Relaxed structures: Fm-3m ThP(100) on Im-3m W(110)

5 cells of ThP(100) on 12 of W(110), with [031] along [1-10]; the film is strained by +2.4% and −3.5% in the plane and +0.4% along its normal. The learned potential PET-MAD placed the film on the substrate, for up to three pairs of terminations. DFT then relaxed up to 6 Å on each side of the interface, with the rest of the substrate held and the rest of the film rigid, and the same atoms of each slab alone.

The interface (20 P, 20 Th and 72 W atoms), relaxed in r2SCAN+rVV10:
112
Lattice="-7.295 5.1584 0 -5.4713 -7.7376 0 0 0 35.84" pbc="T T F"
W -7.294 -6.445 6.683
W -4.559 -6.445 6.683
W -10.942 -3.866 6.683
W -8.206 -3.866 6.683
W -5.47 -3.866 6.683
W -2.735 -3.866 6.683
W -9.118 -1.287 6.683
W -6.382 -1.287 6.683
W -3.647 -1.287 6.683
W -0.911 -1.287 6.683
W -7.294 1.292 6.683
W -4.559 1.292 6.683
W -5.47 -7.736 8.834
W -9.118 -5.157 8.834
W -6.382 -5.157 8.834
W -3.646 -5.157 8.834
W -10.03 -2.578 8.834
W -7.294 -2.578 8.834
W -4.558 -2.578 8.834
W -1.823 -2.578 8.834
W -8.206 0.001 8.834
W -5.47 0.001 8.834
W -2.734 0.001 8.834
W -6.382 2.58 8.834
W -4.559 -6.448 11.062
W -8.207 -3.869 11.062
W -5.471 -3.869 11.062
W -2.736 -3.869 11.062
W -9.119 -1.29 11.062
W -6.383 -1.29 11.062
W -3.648 -1.29 11.062
W -0.912 -1.29 11.062
W -7.295 1.29 11.062
W -4.559 1.29 11.062
W -1.824 1.29 11.062
W -5.471 3.869 11.062
W -9.116 -5.157 13.298
W -6.385 -5.155 13.304
W -3.645 -5.156 13.291
W -10.031 -2.587 13.293
W -7.295 -2.579 13.292
W -4.558 -2.58 13.292
W -1.822 -2.572 13.293
W -8.208 -0.003 13.292
W -5.468 -0.004 13.304
W -2.737 -0.002 13.298
W -0.006 0.001 13.303
W -6.375 2.577 13.303
W -7.3 -6.435 15.535
W -10.938 -3.86 15.543
W -8.222 -3.861 15.55
W -5.486 -3.85 15.517
W -2.746 -3.845 15.509
W -11.851 -1.301 15.513
W -9.106 -1.314 15.509
W -6.366 -1.309 15.517
W -3.63 -1.298 15.55
W -7.297 1.3 15.514
W -4.552 1.276 15.534
W -8.209 3.858 15.543
W -3.642 -5.137 17.583
W -8.21 -0.024 17.585
W -6.41 -5.166 17.721
W -12.689 -2.548 17.716
W -5.44 0.006 17.721
W -2.639 0.025 17.722
W -6.456 2.546 17.716
W -3.74 2.556 17.719
W -7.285 -2.576 17.78
W -4.566 -2.584 17.78
W -10.013 -2.529 17.943
W -9.132 2.526 17.944
P -6.657 -6.748 19.785
P -5.187 1.583 19.785
P -5.923 -2.584 20.053
Th -4.256 -4.929 20.342
Th -7.583 -0.236 20.345
Th -8.231 -4.354 20.424
P -9.936 -2.125 20.435
Th -3.613 -0.816 20.424
P -9.198 2.119 20.434
Th -6.832 3.867 20.463
Th -6.66 -6.715 23.233
P -4.287 -4.915 23.244
Th -5.918 -2.581 23.19
P -7.551 -0.247 23.246
Th -5.179 1.553 23.234
P -8.275 -4.399 23.305
Th -9.916 -2.072 23.272
P -3.562 -0.761 23.305
Th -9.218 2.069 23.271
P -6.831 3.867 23.323
P -6.649 -6.71 26.186
Th -4.277 -4.903 26.174
Th -8.289 -4.387 26.174
P -5.92 -2.583 26.186
P -9.932 -2.067 26.186
Th -3.548 -0.776 26.174
Th -7.56 -0.261 26.174
P -5.19 1.543 26.186
P -9.203 2.059 26.186
Th -6.83 3.866 26.174
Th -6.644 -6.714 28.97
Th -5.914 -2.587 28.97
Th -9.927 -2.071 28.97
Th -5.185 1.539 28.97
Th -9.197 2.055 28.97
P -4.273 -4.91 29.177
P -8.285 -4.394 29.177
P -3.543 -0.783 29.177
P -7.555 -0.267 29.177
P -6.826 3.86 29.177

The strained slab of Fm-3m ThP(100) alone (20 P and 20 Th atoms), relaxed in r2SCAN+rVV10:
40
Lattice="-7.295 5.1584 0 -5.4713 -7.7376 0 0 0 22.4" pbc="T T F"
P -6.632 -6.712 6.726
P -5.903 -2.585 6.726
P -9.915 -2.069 6.726
P -5.173 1.542 6.726
P -9.185 2.058 6.726
Th -4.261 -4.906 6.943
Th -8.274 -4.39 6.943
Th -3.532 -0.779 6.943
Th -7.544 -0.264 6.943
Th -6.815 3.863 6.943
P -4.263 -4.904 9.743
P -8.276 -4.388 9.743
P -3.534 -0.778 9.743
P -7.546 -0.262 9.743
P -6.816 3.865 9.743
Th -6.634 -6.71 9.753
Th -5.905 -2.583 9.753
Th -9.917 -2.067 9.753
Th -5.175 1.543 9.753
Th -9.188 2.059 9.753
Th -4.265 -4.904 12.65
Th -8.277 -4.388 12.65
Th -3.535 -0.777 12.65
Th -7.547 -0.261 12.65
Th -6.818 3.866 12.65
P -6.637 -6.71 12.661
P -5.907 -2.584 12.661
P -9.92 -2.068 12.661
P -5.178 1.543 12.661
P -9.19 2.059 12.661
Th -6.631 -6.714 15.445
Th -5.902 -2.588 15.445
Th -9.914 -2.072 15.445
Th -5.172 1.539 15.445
Th -9.184 2.055 15.445
P -4.26 -4.91 15.652
P -8.272 -4.394 15.652
P -3.531 -0.783 15.652
P -7.543 -0.268 15.652
P -6.813 3.859 15.652
